Relaxed surfaces of PdReN2 (P63/mmc)

Miller indices refer to the conventional cell with roughly a = 2.8 Å, c = 12.8 Å. A slab's termination, or an adsorbate's site, needn't be the most stable one. Unless it was free, the lattice is the bulk crystal's, which may come from another functional.

A (0001) slab with N4Pd2 beyond the crystal's formula (N12Pd6Re4), relaxed in r2SCAN:
22
Lattice="2.8173 0 0 0 4.8797 0 0 0 31.4936" pbc="T T F"
N 0.523 0.671 7.295
N 0.909 1.74 7.298
Pd 0.105 0.002 9.224
Pd 1.336 2.403 9.221
N 1.399 2.455 11.277
N 2.808 4.868 11.28
Re 2.81 1.628 12.5
Re 1.402 4.066 12.513
N 2.81 0.004 13.74
N 1.402 2.437 13.738
Pd 2.808 0 15.747
Pd 1.402 2.44 15.747
N 1.402 2.443 17.755
N 2.81 4.875 17.754
Re 1.402 0.813 18.981
Re 2.81 3.251 18.994
N 2.808 0.012 20.214
N 1.399 2.425 20.217
Pd 1.336 2.476 22.272
Pd 0.105 4.877 22.269
N 0.909 3.14 24.196
N 0.523 4.209 24.199

A (0001) slab with N2Re beyond the crystal's formula (N6Pd2Re3), relaxed in r2SCAN:
11
Lattice="2.8173 0 0 -1.4086 2.4398 0 0 0 29.9378" pbc="T T F"
N 0 0 7.325
Re 0 1.627 8.479
N 0 0 9.73
Pd 0 0 11.718
N 0 0 13.738
Re 1.409 0.813 14.969
N 0 0 16.199
Pd 0 0 18.22
N 0 0 20.208
Re 0 1.627 21.459
N 0 0 22.613

A (0001) slab with N2Re2 beyond the crystal's formula (N10Pd4Re6), relaxed in r2SCAN:
20
Lattice="2.8173 0 0 0 4.8797 0 0 0 29.9378" pbc="T T F"
N 0 4.86 7.334
Re 0 1.594 8.471
Re 1.409 4.054 8.503
N 1.409 2.421 9.703
N 0 0.019 9.76
Pd 0 0.02 11.734
Pd 1.409 2.445 11.71
N 0 0.015 13.742
N 1.409 2.456 13.735
Re 1.409 0.83 14.969
Re 0 3.267 14.969
N 0 0.015 16.196
N 1.409 2.456 16.203
Pd 0 0.02 18.204
Pd 1.409 2.445 18.228
N 0 0.019 20.178
N 1.409 2.421 20.235
Re 1.409 4.054 21.435
Re 0 1.594 21.466
N 0 4.86 22.604
